Relaxed point defects in TlLaTiO4 (P4/nmm)

Each is one defect in a periodic cell, named by the atoms that it adds and removes. Nearby atoms may have rearranged, and its site needn't be the most stable one. Unless it was free, the lattice is the bulk crystal's, which may come from another functional.

Tl in place of one O atom (La16O63Ti16Tl17, charge +2, atomic moments summing to 0.6 μB), relaxed in r2SCAN+rVV10:
112
Lattice="7.5341 7.5341 0 -7.5341 7.5341 0 0 0 14.6601" pbc="T T T"
Tl 0.937 4.643 1.274
Tl -2.828 4.702 1.287
Tl -2.888 8.471 1.277
Tl 4.776 8.472 1.274
Tl -2.828 12.237 1.287
Tl 0.94 12.314 1.269
Tl 0.94 8.475 1.433
Tl 0.941 0.941 1.752
O -1.004 2.888 2.012
O 2.884 2.887 2.009
O -4.643 6.528 2.012
O 6.529 6.531 2.009
O -0.973 6.563 1.982
O 2.857 6.561 1.982
O -0.967 10.389 1.982
O 2.853 10.391 1.982
Ti -0.945 6.59 3.746
Ti 2.829 6.589 3.744
Ti -0.944 10.362 3.745
Ti 2.827 10.362 3.745
Ti -0.961 2.844 3.78
Ti 2.842 2.842 3.776
Ti -4.69 6.573 3.779
Ti 6.574 6.575 3.776
O 0.942 2.827 4.231
O 0.942 6.592 4.195
O -4.707 8.475 4.225
O -0.942 8.476 4.196
O 2.825 8.476 4.194
O 6.591 8.476 4.228
O 0.942 10.359 4.2
O 0.942 14.124 4.228
O -2.831 2.83 4.26
O -4.703 4.704 4.262
O -0.947 4.713 4.259
O 2.831 4.712 4.26
O -2.821 6.586 4.264
O 4.705 6.587 4.262
O -2.822 10.365 4.259
O -0.948 12.239 4.258
La -2.822 4.707 5.885
La 0.94 4.726 5.894
La -6.59 8.475 5.861
La -2.81 8.476 5.894
La 0.942 8.475 5.877
La 4.692 8.477 5.894
La -2.823 12.243 5.884
La 0.939 12.226 5.894
O -0.93 2.813 6.404
O -4.724 6.607 6.405
O -0.924 6.606 6.407
O 2.808 6.61 6.405
O -4.721 10.343 6.406
O -0.929 10.346 6.406
O 2.812 10.342 6.407
O -0.926 14.139 6.406
O -2.829 4.711 8.311
O 0.948 4.725 8.281
O 4.705 4.711 8.31
O -2.8 8.472 8.281
O 0.938 8.478 8.284
O 4.694 8.473 8.281
O 0.949 12.223 8.281
O 0.937 0.943 8.413
La -1 2.887 8.728
La 2.885 2.888 8.729
La -4.647 6.529 8.731
La 6.53 6.53 8.729
La -0.919 6.616 8.754
La 2.8 6.621 8.754
La -0.916 10.334 8.754
La 2.801 10.336 8.755
Ti 0.943 0.942 10.377
O -2.824 2.828 10.443
O 0.942 2.839 10.415
O -4.705 4.708 10.448
O -0.943 4.71 10.438
O 2.828 4.71 10.444
O 0.942 6.601 10.449
O 4.709 6.589 10.448
O -4.693 8.476 10.401
O 2.818 8.477 10.444
O 6.578 8.476 10.41
O -2.825 10.362 10.444
O -0.944 12.242 10.439
O 0.942 14.112 10.411
O -2.824 6.588 10.45
O -0.933 8.476 10.45
O 0.942 10.351 10.453
Ti -2.822 4.707 10.837
Ti -2.824 12.242 10.835
Ti 0.942 4.726 10.896
Ti -2.809 8.476 10.894
Ti 0.943 8.476 10.908
Ti 4.692 8.476 10.894
Ti 0.942 12.227 10.897
O -2.815 4.701 12.655
O 0.937 4.723 12.666
O -2.82 8.479 12.665
O 0.946 8.473 12.695
O 4.691 8.479 12.665
O -2.822 12.239 12.653
O 0.936 12.234 12.668
Tl -1.18 3.052 13.259
Tl -4.456 6.347 13.261
Tl 6.347 6.355 13.259
Tl -6.584 8.465 13.339
Tl -4.467 10.593 13.255
Tl -0.865 6.662 13.448
Tl 2.748 6.662 13.452
Tl -0.866 10.281 13.45
Tl 2.749 10.282 13.451

Tl in place of one O atom (La16O63Ti16Tl17, charge -2, atomic moments summing to 0.7 μB), loosely relaxed in r2SCAN+rVV10:
112
Lattice="7.5341 7.5341 0 -7.5341 7.5341 0 0 0 14.6601" pbc="T T T"
Tl 0.944 4.655 1.191
Tl -2.882 8.437 1.206
Tl 0.946 8.444 1.167
Tl 4.772 8.441 1.199
Tl 0.945 12.243 1.212
Tl -2.827 4.677 1.317
Tl -2.819 12.209 1.321
Tl -6.59 8.451 1.525
O -0.94 6.638 1.963
O 2.827 6.628 1.964
O -0.858 10.319 1.963
O 2.746 10.331 1.964
O -0.849 2.794 2.064
O 2.732 2.803 2.064
O -4.719 6.638 2.065
O 6.602 6.647 2.065
Ti -0.939 6.602 3.724
Ti 2.825 6.601 3.726
Ti -0.928 10.35 3.723
Ti 2.815 10.352 3.724
Ti -0.931 2.826 3.81
Ti 2.816 2.828 3.81
Ti -4.707 6.597 3.814
Ti 6.591 6.597 3.814
O -0.936 4.725 4.22
O 2.823 4.725 4.23
O -2.812 6.599 4.245
O 0.943 6.604 4.183
O 4.698 6.6 4.247
O -0.934 8.477 4.217
O 2.82 8.478 4.209
O -2.812 10.356 4.195
O 0.943 10.352 4.234
O 4.698 10.358 4.195
O -0.935 12.231 4.214
O 2.819 12.231 4.223
O -0.936 0.945 4.314
O 0.943 2.828 4.344
O -6.592 6.595 4.299
O -4.712 8.48 4.307
La -2.823 4.704 5.865
La 0.942 4.762 5.888
La -6.589 8.469 5.911
La -2.794 8.48 5.886
La 0.945 8.47 5.87
La 4.675 8.488 5.887
La -2.819 12.239 5.867
La 0.939 12.212 5.889
O -0.995 2.857 6.39
O -4.708 6.573 6.391
O -0.9 6.606 6.381
O 2.783 6.619 6.382
O -4.653 10.38 6.39
O -0.958 10.356 6.381
O 2.839 10.35 6.382
O -0.944 14.101 6.391
O -2.822 4.73 8.24
O 0.948 4.745 8.225
O 4.696 4.734 8.24
O -2.751 8.454 8.224
O 0.937 8.498 8.24
O 4.647 8.457 8.224
O 0.947 12.171 8.225
O 0.939 0.958 8.351
La -0.987 2.89 8.735
La 2.872 2.895 8.735
La -4.646 6.534 8.736
La 6.526 6.541 8.736
La -0.928 6.626 8.761
La 2.808 6.627 8.761
La -0.911 10.333 8.76
La 2.795 10.339 8.761
O 0.942 2.86 10.345
O -4.681 8.482 10.312
O 6.563 8.482 10.32
O 0.94 14.101 10.321
O -0.938 4.729 10.386
O 2.821 4.729 10.395
O -2.817 6.602 10.41
O 0.942 6.608 10.421
O 4.7 6.601 10.413
O 2.819 8.482 10.444
O -2.816 10.359 10.371
O 4.7 10.359 10.373
O -0.938 12.232 10.377
O 2.819 12.232 10.39
Ti 0.942 0.947 10.482
O -0.935 8.48 10.454
O 0.941 10.35 10.45
Ti -2.827 4.711 10.854
Ti 0.94 4.722 10.905
Ti -2.829 8.484 10.904
Ti 4.71 8.484 10.905
Ti -2.823 12.243 10.855
Ti 0.939 12.242 10.901
Ti 0.943 8.476 10.957
O -2.827 4.692 12.6
O -2.818 12.216 12.601
O 0.932 4.765 12.657
O -2.837 8.513 12.658
O 0.949 8.462 12.71
O 4.699 8.515 12.659
O 0.928 12.23 12.653
Tl -6.598 8.449 13.165
Tl -1.014 6.543 13.408
Tl 2.9 6.543 13.406
Tl -1.005 10.367 13.428
Tl 2.89 10.371 13.424
Tl -1.084 2.978 13.764
Tl -4.596 6.389 13.771
Tl -4.563 10.501 13.76
Tl -1.046 13.909 13.776

Tl in place of one La atom (La15O64Ti16Tl17, charge -2), loosely relaxed in r2SCAN+rVV10:
112
Lattice="7.5341 7.5341 0 -7.5341 7.5341 0 0 0 14.6601" pbc="T T T"
Tl -2.828 4.706 1.279
Tl 0.942 4.706 1.313
Tl 4.706 4.707 1.279
Tl -2.827 8.475 1.316
Tl 0.94 8.473 1.276
Tl 4.715 8.477 1.317
Tl 0.943 12.249 1.313
Tl 0.938 0.938 1.366
O -0.972 2.869 1.927
O 2.854 2.856 1.928
O -4.673 6.567 1.93
O -0.978 14.084 1.929
O -0.921 6.614 1.987
O 2.807 6.619 1.986
O -0.91 10.34 1.987
O 2.8 10.331 1.987
Ti -0.936 2.822 3.704
Ti 2.821 2.821 3.706
Ti -4.715 6.599 3.709
Ti 6.595 6.594 3.706
Ti -0.945 6.59 3.766
Ti 2.826 6.591 3.766
Ti -0.94 10.361 3.766
Ti 2.828 10.36 3.766
O 0.941 2.878 4.085
O -4.656 8.478 4.082
O 6.537 8.475 4.07
O 0.94 14.075 4.083
O -2.829 2.83 4.187
O -4.704 4.705 4.181
O -0.946 4.713 4.186
O 2.829 4.713 4.185
O -2.822 6.588 4.191
O 0.941 6.586 4.246
O 4.704 6.586 4.19
O -0.948 8.476 4.244
O 2.834 8.475 4.248
O -2.82 10.366 4.182
O -0.945 12.238 4.187
O 0.944 10.366 4.253
La 0.94 4.643 5.873
La -2.821 4.706 5.907
La -2.894 8.479 5.874
La 0.941 8.477 5.89
La 4.782 8.476 5.873
La -2.82 12.242 5.908
La 0.941 12.312 5.874
Tl 0.941 0.94 6.023
O -1.097 2.976 6.424
O -4.556 6.431 6.426
O 6.437 6.438 6.425
O -0.944 6.585 6.396
O 2.83 6.582 6.396
O -0.955 10.363 6.396
O 2.837 10.371 6.395
O -4.548 10.517 6.426
O 0.944 8.479 8.245
O -2.822 4.71 8.341
O 0.944 4.653 8.255
O 4.71 4.713 8.343
O -2.878 8.474 8.255
O 4.762 8.474 8.254
O 0.94 12.297 8.256
La -0.956 6.581 8.738
La 2.843 6.582 8.74
O -6.589 8.476 8.674
La -0.952 10.374 8.737
La 2.837 10.371 8.738
La -0.936 2.824 8.768
La 2.822 2.822 8.769
La -4.71 6.599 8.77
La -0.94 14.126 8.768
O -0.936 4.717 10.441
O 2.822 4.715 10.441
O -2.818 6.599 10.445
O 0.943 6.598 10.386
O 4.705 6.598 10.447
O -0.935 8.477 10.386
O 2.823 8.477 10.386
O -2.818 10.356 10.441
O 0.944 10.355 10.389
O 4.703 10.356 10.442
O -0.935 12.236 10.444
O 2.822 12.237 10.437
O 0.942 2.86 10.542
O -4.674 8.478 10.539
O 6.559 8.476 10.533
O 0.942 14.093 10.541
Ti 0.942 0.943 10.846
Ti -2.824 4.71 10.883
Ti 0.943 4.73 10.915
Ti 4.71 4.709 10.886
Ti -2.804 8.477 10.915
Ti 0.944 8.477 10.86
Ti 4.69 8.478 10.916
Ti 0.945 12.223 10.915
O 0.942 8.475 12.632
O 0.939 0.942 12.674
O -2.828 4.709 12.658
O 4.707 4.706 12.66
O 0.944 4.783 12.69
O -2.753 8.479 12.69
O 4.639 8.477 12.69
O 0.947 12.17 12.689
Tl -0.905 2.789 13.316
Tl -4.743 6.628 13.317
Tl -4.743 10.323 13.319
Tl -0.903 14.163 13.317
Tl -0.951 6.583 13.4
Tl 2.839 6.582 13.405
Tl -0.95 10.371 13.405
Tl 2.841 10.373 13.403

Tl in place of one La atom (La15O64Ti16Tl17, charge -1, atomic moments summing to 0.9 μB), loosely relaxed in r2SCAN+rVV10:
112
Lattice="7.5341 7.5341 0 -7.5341 7.5341 0 0 0 14.6601" pbc="T T T"
Tl 0.938 8.471 1.244
Tl -2.828 4.705 1.345
Tl 0.943 4.697 1.31
Tl 4.704 4.703 1.346
Tl -6.595 8.472 1.29
Tl -2.836 8.477 1.313
Tl 4.721 8.476 1.316
Tl 0.943 12.256 1.312
O -0.924 2.826 1.982
O 2.809 2.811 1.983
O -4.709 6.607 1.983
O -0.921 6.611 1.976
O 2.806 6.623 1.978
O -0.908 10.34 1.976
O 2.794 10.327 1.976
O -0.938 14.125 1.982
Ti -0.931 2.816 3.76
Ti 2.815 2.814 3.763
Ti -4.717 6.602 3.762
Ti -0.937 6.595 3.752
Ti 2.821 6.597 3.754
Ti 6.601 6.6 3.761
Ti -0.935 10.355 3.752
Ti 2.82 10.354 3.753
O 0.941 2.838 4.215
O -0.939 4.715 4.187
O 2.823 4.714 4.178
O -2.817 6.592 4.187
O 0.942 6.594 4.239
O 4.702 6.592 4.187
O -4.692 8.475 4.206
O -0.94 8.475 4.236
O 2.827 8.476 4.242
O 6.575 8.476 4.194
O -2.817 10.358 4.179
O 0.942 10.357 4.246
O 4.702 10.361 4.179
O -0.938 12.235 4.185
O 2.823 12.236 4.176
O 0.942 14.113 4.204
La -2.831 4.709 5.894
La 0.949 4.679 5.88
La -2.864 8.476 5.879
La 0.946 8.472 5.898
La 4.748 8.481 5.878
La -2.824 12.239 5.893
La 0.944 12.278 5.88
Tl 0.939 0.938 5.987
O -1.071 2.95 6.391
O -4.59 6.46 6.392
O 6.47 6.47 6.392
O -0.942 6.593 6.396
O 2.83 6.585 6.397
O -0.95 10.354 6.397
O 2.833 10.366 6.396
O -4.578 10.488 6.392
O -2.815 4.708 8.314
O 0.936 4.68 8.258
O 4.715 4.718 8.315
O -2.865 8.472 8.259
O 0.943 8.482 8.269
O 4.737 8.474 8.259
O 0.933 12.266 8.259
O -6.582 8.477 8.371
La -0.936 2.825 8.744
La 2.822 2.837 8.739
La -4.704 6.58 8.742
La -0.951 6.592 8.75
La 2.832 6.595 8.748
La 6.59 6.593 8.745
La 2.829 10.36 8.747
La -0.949 10.362 8.751
O -2.823 2.824 10.432
O -0.939 4.709 10.435
O 2.824 4.71 10.429
O -2.827 6.595 10.439
O 0.942 6.591 10.412
O 4.711 6.595 10.44
O -4.704 8.477 10.448
O -0.943 8.476 10.414
O 2.829 8.477 10.418
O 6.59 8.476 10.444
O -2.829 10.358 10.432
O 0.943 10.362 10.42
O -0.938 12.244 10.437
O 2.824 12.241 10.429
O 0.943 14.123 10.448
O 0.944 2.83 10.455
Ti 0.942 0.942 10.889
Ti -2.825 4.709 10.887
Ti 0.944 4.71 10.897
Ti 4.709 4.709 10.889
Ti -2.825 8.477 10.898
Ti 0.943 8.476 10.876
Ti 4.712 8.478 10.898
Ti 0.945 12.245 10.898
O 0.94 8.473 12.648
O 0.937 0.939 12.666
O -2.829 4.706 12.663
O 0.948 4.729 12.67
O 4.705 4.705 12.664
O -2.807 8.482 12.671
O 4.7 8.481 12.671
O 0.948 12.234 12.671
Tl -0.938 2.83 13.369
Tl 2.83 2.829 13.373
Tl -4.703 6.596 13.37
Tl -0.942 6.591 13.379
Tl 2.837 6.591 13.38
Tl 6.597 6.596 13.374
Tl -0.941 10.369 13.379
Tl 2.834 10.368 13.379

One O vacancy (La16O63Ti16Tl16), loosely relaxed in r2SCAN+rVV10:
111
Lattice="7.5341 7.5341 0 -7.5341 7.5341 0 0 0 14.6601" pbc="T T T"
Tl -2.829 4.702 1.241
Tl -6.599 8.468 1.242
Tl -2.836 12.23 1.242
Tl 0.934 4.686 1.276
Tl -2.84 8.469 1.256
Tl 0.937 8.47 1.27
Tl 4.713 8.469 1.256
Tl 0.938 12.253 1.275
O -0.921 2.788 1.987
O -4.736 6.63 1.987
O -0.944 6.587 1.981
O 2.828 6.585 1.981
O 6.619 6.627 1.987
O -4.732 10.322 1.987
O -0.945 10.36 1.98
O 2.83 10.361 1.98
Ti -0.943 6.59 3.747
Ti 2.826 6.589 3.747
Ti -0.943 10.359 3.747
Ti 2.827 10.358 3.747
Ti -0.939 2.818 3.756
Ti -4.712 6.597 3.755
Ti 6.596 6.597 3.755
Ti -4.712 10.352 3.755
O -2.823 2.822 4.223
O 0.942 2.817 4.243
O -4.711 4.712 4.216
O -0.939 4.703 4.216
O 2.823 4.703 4.217
O -6.592 6.598 4.244
O -2.828 6.593 4.222
O 0.942 6.589 4.22
O 4.712 6.594 4.222
O -0.942 8.474 4.22
O 2.826 8.474 4.219
O -2.828 10.356 4.223
O 0.942 10.361 4.219
O -0.94 12.246 4.215
O -0.937 0.94 4.252
O -4.712 8.475 4.252
La -2.821 4.703 5.885
La 0.944 4.708 5.894
La 4.708 4.707 5.885
La -6.59 8.471 5.911
La -2.825 8.475 5.893
La 0.942 8.474 5.882
La 4.709 8.478 5.894
La 0.939 12.247 5.892
O -0.935 2.831 6.41
O 2.822 2.826 6.411
O -4.702 6.585 6.411
O -0.947 6.587 6.398
O 2.832 6.592 6.398
O 6.587 6.585 6.41
O -0.942 10.364 6.397
O 2.824 10.363 6.397
O 0.941 8.476 8.25
O 0.936 0.939 8.317
O -2.826 4.709 8.264
O 0.948 4.701 8.281
O 4.705 4.704 8.263
O -2.841 8.476 8.279
O 4.734 8.479 8.28
O 0.946 12.253 8.279
La -0.957 2.842 8.763
La -4.697 6.574 8.765
La -0.937 6.593 8.764
La 2.825 6.591 8.764
La -4.69 10.374 8.764
La -0.944 10.358 8.764
La 2.83 10.361 8.764
La -0.95 14.114 8.762
O -2.824 2.824 10.447
O -4.709 4.709 10.446
O -0.939 4.707 10.442
O 2.827 4.708 10.448
O -2.824 6.592 10.44
O 0.943 6.597 10.436
O 4.712 6.594 10.436
O -0.934 8.475 10.426
O 2.82 8.476 10.42
O 0.943 10.355 10.43
O -0.938 12.246 10.436
O -0.934 0.944 10.493
O 0.945 2.82 10.481
O -6.591 6.6 10.493
O -4.713 8.477 10.482
O -2.823 10.36 10.45
Ti 0.944 0.943 10.802
Ti -2.824 4.709 10.92
Ti 0.943 4.731 10.91
Ti -2.799 8.475 10.907
Ti 0.943 8.476 10.922
Ti 4.683 8.474 10.907
Ti -2.821 12.246 10.921
Ti 0.942 12.22 10.91
O -2.823 4.714 12.684
O 0.939 4.736 12.677
O 4.727 4.729 12.684
O -2.786 8.47 12.673
O 0.946 8.48 12.68
O 4.662 8.467 12.672
O 0.936 12.205 12.676
Tl -0.859 2.721 13.287
Tl -4.798 6.681 13.287
Tl 6.665 6.675 13.291
Tl -4.804 10.249 13.286
Tl -0.965 6.562 13.418
Tl 2.841 6.557 13.424
Tl -0.97 10.379 13.423
Tl 2.849 10.383 13.419

One O vacancy (La16O63Ti16Tl16, charge -2, atomic moments summing to 1.2 μB), relaxed in r2SCAN+rVV10:
111
Lattice="7.5341 7.5341 0 -7.5341 7.5341 0 0 0 14.6601" pbc="T T T"
Tl -2.773 4.606 1.082
Tl -2.89 12.132 1.09
Tl 0.934 4.641 1.223
Tl -2.885 8.413 1.212
Tl 4.76 8.415 1.218
Tl 0.937 8.473 1.227
Tl 0.941 12.283 1.238
Tl 0.938 0.952 1.262
O -1.009 2.743 2.035
O -0.808 6.596 1.968
O 2.687 6.571 1.968
O -4.908 6.679 2.032
O -4.643 10.297 2.035
O -1.09 10.34 1.962
O 2.967 10.366 1.962
O -0.747 14.229 2.033
Ti -0.929 6.591 3.727
Ti 2.809 6.588 3.726
Ti -0.965 10.361 3.721
Ti 2.845 10.364 3.721
Ti -0.957 2.82 3.792
Ti -4.731 6.602 3.781
Ti -4.696 10.355 3.793
Ti -0.922 14.137 3.783
O -2.823 6.603 4.137
O 4.705 6.602 4.137
O 0.941 10.359 4.11
O 0.941 2.829 4.196
O -0.941 4.715 4.222
O 2.824 4.714 4.235
O -0.938 8.478 4.217
O 2.819 8.478 4.204
O -0.939 12.244 4.212
O 2.82 12.245 4.224
O -0.946 0.945 4.303
O 0.941 6.595 4.298
O -4.706 8.479 4.293
O -2.82 10.361 4.316
O 4.701 10.361 4.313
O -6.593 6.597 4.37
La 0.941 0.988 5.917
La -2.822 4.741 5.902
La 0.942 4.693 5.906
La 4.705 4.743 5.904
La -2.806 8.447 5.902
La 0.94 8.514 5.88
La 4.688 8.451 5.901
La 0.94 12.194 5.896
O 2.737 2.848 6.421
O -0.854 2.866 6.421
O -4.578 6.584 6.415
O -1.034 6.591 6.406
O 2.917 6.607 6.406
O 6.463 6.569 6.414
O -0.839 10.366 6.401
O 2.722 10.352 6.4
O 0.939 8.38 8.242
O -2.82 4.601 8.27
O 0.948 4.799 8.281
O -6.596 8.393 8.25
O -2.822 8.595 8.268
O 4.718 8.597 8.266
O -2.846 12.128 8.271
O 0.951 12.354 8.253
La -0.964 2.83 8.797
La -4.751 6.611 8.782
La -0.9 6.602 8.774
La 2.787 6.594 8.774
La -4.685 10.37 8.798
La -0.97 10.357 8.768
La 2.859 10.367 8.769
La -0.893 14.152 8.778
O -2.822 6.604 10.324
O 4.712 6.604 10.321
O 0.944 2.84 10.415
O -4.714 4.716 10.413
O -0.943 4.727 10.441
O -0.933 8.481 10.433
O 2.823 8.482 10.42
O 0.945 10.362 10.354
O -0.931 12.251 10.39
O -0.946 0.95 10.462
O 2.832 4.727 10.464
O -6.59 6.598 10.539
O 0.945 6.608 10.513
O -4.699 8.484 10.455
O -2.833 2.833 10.55
O -2.81 10.368 10.552
Ti -2.834 4.742 10.902
Ti 0.941 4.708 10.926
Ti 4.728 4.744 10.901
Ti -2.822 8.46 10.914
Ti 0.945 8.502 10.935
Ti 4.709 8.46 10.912
Ti 0.942 12.236 10.904
Ti 0.945 0.964 11.04
O -2.887 4.914 12.65
O 4.81 4.921 12.648
O 0.925 4.672 12.69
O -2.793 8.33 12.675
O 4.664 8.33 12.672
O 0.956 8.609 12.689
O 0.929 12.123 12.665
Tl -0.779 2.611 13.289
Tl -4.838 6.661 13.347
Tl -4.892 10.134 13.283
Tl -0.972 6.516 13.414
Tl 2.862 6.501 13.41
Tl -1.032 10.378 13.385
Tl 2.907 10.366 13.384
Tl -0.806 14.206 13.352

One O vacancy (La16O63Ti16Tl16, charge -4, atomic moments summing to 1.5 μB), loosely relaxed in r2SCAN+rVV10:
111
Lattice="7.5341 7.5341 0 -7.5341 7.5341 0 0 0 14.6601" pbc="T T T"
Tl -2.823 4.678 0.862
Tl -2.847 12.203 0.878
Tl -2.94 8.432 1.088
Tl 4.811 8.446 1.094
Tl 0.938 0.941 1.161
Tl 0.931 4.624 1.197
Tl 0.935 8.469 1.193
Tl 0.942 12.315 1.206
O -0.889 6.598 1.959
O 2.767 6.594 1.96
O -0.888 10.36 1.958
O 2.773 10.355 1.957
O -0.741 2.666 2.076
O 2.631 2.669 2.074
O -4.91 6.76 2.076
O -0.745 14.285 2.075
Ti -0.942 6.589 3.716
Ti 2.824 6.588 3.716
Ti -0.942 10.363 3.714
Ti 2.826 10.362 3.713
Ti -0.922 2.807 3.811
Ti 2.807 2.809 3.81
Ti -4.729 6.611 3.812
Ti -0.923 14.143 3.811
O -0.928 4.711 4.221
O 2.816 4.712 4.225
O -2.822 6.6 4.213
O 0.942 6.601 4.244
O 4.706 6.601 4.213
O -0.934 8.476 4.225
O 2.819 8.476 4.221
O -2.821 10.351 4.218
O 0.943 10.352 4.237
O 4.706 10.354 4.215
O -0.932 12.24 4.222
O 2.815 12.24 4.224
O -0.938 0.941 4.36
O 0.943 2.829 4.38
O -4.712 8.477 4.358
O 0.942 14.121 4.382
La -2.817 4.709 5.893
La 0.945 4.748 5.906
La -6.589 8.472 5.939
La -2.809 8.47 5.901
La 0.949 8.479 5.876
La 4.684 8.481 5.9
La -2.824 12.241 5.895
La 0.935 12.202 5.905
O -0.979 2.871 6.437
O -4.658 6.546 6.437
O -0.948 6.597 6.418
O 2.84 6.6 6.419
O 6.538 6.55 6.436
O -4.667 10.398 6.438
O -0.945 10.352 6.418
O 2.829 10.36 6.418
O 0.939 8.475 8.241
O -2.826 4.705 8.27
O 0.953 4.705 8.276
O 4.699 4.701 8.27
O -6.599 8.467 8.254
O -2.826 8.478 8.272
O 4.722 8.487 8.271
O 0.944 12.259 8.274
La -0.93 2.825 8.804
La -4.718 6.593 8.804
La -0.945 6.601 8.786
La 2.836 6.606 8.786
La -4.713 10.354 8.804
La -0.955 10.352 8.786
La 2.836 10.356 8.786
La -0.935 14.129 8.802
O -2.822 2.822 10.431
O -0.938 4.719 10.411
O 2.826 4.72 10.421
O -2.824 6.597 10.421
O 0.945 6.603 10.415
O 4.712 6.597 10.42
O -0.938 8.476 10.43
O 2.825 8.479 10.425
O -2.824 10.357 10.436
O 0.942 10.35 10.407
O -0.937 12.236 10.41
O 2.824 12.234 10.419
O -0.936 0.943 10.462
O 0.946 2.822 10.478
O -6.592 6.598 10.486
O -4.711 8.475 10.456
Ti -2.824 4.71 10.894
Ti 0.942 4.719 10.904
Ti 4.714 4.712 10.898
Ti -2.827 8.475 10.915
Ti 0.944 8.478 10.922
Ti 4.712 8.474 10.916
Ti 0.942 12.233 10.904
Ti 0.945 0.944 11.05
O -2.819 4.717 12.654
O 4.726 4.727 12.657
O 0.936 4.78 12.671
O -2.788 8.468 12.686
O 0.948 8.486 12.688
O 4.666 8.466 12.687
O 0.936 12.163 12.671
Tl -0.785 2.691 13.34
Tl 2.644 2.681 13.335
Tl -4.873 6.71 13.345
Tl 2.884 6.543 13.408
Tl -1.003 6.551 13.406
Tl -1.008 10.389 13.408
Tl 2.882 10.387 13.404
Tl -0.781 14.245 13.351

One O vacancy (La16O63Ti16Tl16, charge -3, atomic moments summing to 0.7 μB), relaxed in r2SCAN+rVV10:
111
Lattice="7.5341 7.5341 0 -7.5341 7.5341 0 0 0 14.6601" pbc="T T T"
Tl -2.773 4.646 0.837
Tl 0.786 4.579 1.131
Tl -2.932 8.383 1.143
Tl -2.991 12.072 1.078
Tl 0.927 0.943 1.212
Tl 0.938 8.443 1.218
Tl 4.788 8.472 1.155
Tl 1.005 12.269 1.255
O -0.78 6.629 1.974
O 2.668 6.587 1.962
O -1.098 10.322 1.957
O 2.964 10.368 1.952
O -0.736 14.252 2.048
O -0.903 2.629 2.077
O -4.966 6.758 2.068
O -4.681 10.266 2.07
Ti -0.926 6.592 3.724
Ti 2.803 6.591 3.711
Ti -0.965 10.358 3.708
Ti 2.854 10.367 3.706
Ti -0.944 2.804 3.815
Ti -4.737 6.613 3.801
Ti -4.7 10.355 3.816
Ti -0.927 14.135 3.785
O -2.822 6.609 4.142
O 4.701 6.601 4.141
O 0.944 10.36 4.103
O -0.933 4.714 4.21
O 2.825 4.718 4.233
O -0.934 8.481 4.23
O 2.82 8.48 4.203
O -0.937 12.24 4.21
O 2.819 12.246 4.217
O 0.946 2.823 4.254
O 0.943 6.601 4.305
O -4.705 8.48 4.336
O 6.589 8.467 4.347
O -2.816 10.361 4.317
O 4.703 10.354 4.31
O 0.937 14.127 4.39
La 0.943 0.972 5.927
La -2.821 4.734 5.891
La 0.947 4.707 5.904
La 4.707 4.74 5.9
La 4.682 8.446 5.899
La -2.799 8.455 5.902
La 0.945 8.516 5.869
La 0.939 12.193 5.892
O -0.864 2.875 6.422
O 2.757 2.862 6.432
O -4.581 6.572 6.421
O -1.03 6.587 6.407
O 2.92 6.608 6.418
O 6.46 6.55 6.433
O -0.835 10.369 6.414
O 2.723 10.352 6.404
O -6.594 8.391 8.238
O 0.946 8.395 8.229
O -2.83 4.602 8.257
O 0.975 4.795 8.27
O -2.82 8.594 8.262
O 4.718 8.579 8.261
O -2.846 12.143 8.269
O 0.952 12.348 8.255
La -0.95 2.817 8.783
La -4.745 6.606 8.779
La -0.893 6.611 8.763
La 2.801 6.599 8.778
La -4.682 10.37 8.796
La -0.97 10.366 8.772
La 2.858 10.368 8.768
La -0.897 14.149 8.783
O -2.812 6.606 10.304
O 4.716 6.604 10.334
O 0.945 2.837 10.412
O -4.71 4.713 10.415
O -0.932 4.726 10.377
O -4.698 8.479 10.449
O -0.927 8.484 10.416
O 2.828 8.487 10.417
O 0.947 10.362 10.35
O -0.928 12.251 10.393
O -0.938 0.949 10.46
O -2.82 2.83 10.509
O 2.836 4.729 10.465
O -6.584 6.596 10.535
O 0.947 6.613 10.483
O -2.808 10.368 10.536
Ti -2.816 4.738 10.86
Ti 0.941 4.715 10.91
Ti 4.731 4.74 10.908
Ti -2.818 8.458 10.904
Ti 0.95 8.502 10.922
Ti 4.715 8.465 10.911
Ti 0.947 12.236 10.906
Ti 0.95 0.966 11.049
O -2.796 4.88 12.603
O 0.886 4.725 12.665
O 4.825 4.905 12.652
O -2.767 8.332 12.657
O 4.666 8.36 12.667
O 0.95 8.592 12.675
O 0.921 12.114 12.664
Tl -0.843 2.697 13.321
Tl -4.993 9.977 13.292
Tl -0.74 14.28 13.342
Tl 2.887 6.459 13.432
Tl -0.963 6.564 13.405
Tl -1.071 10.4 13.402
Tl 2.88 10.356 13.401
Tl -4.818 6.544 13.461
